Relaxed crystal structures

La2N2S (C2/c), relaxed in r2SCAN+rVV10:
{"group": "C2/c", "cell": {"a": 13.838, "b": 4.185, "c": 6.657, "beta": 101.3}, "sites": [["La", "8f", 0.143, 0.2115, 0.1459], ["N", "8f", 0.2207, 0.3662, 0.53], ["S", "4e", 0, 0.7215, 0.25]]}
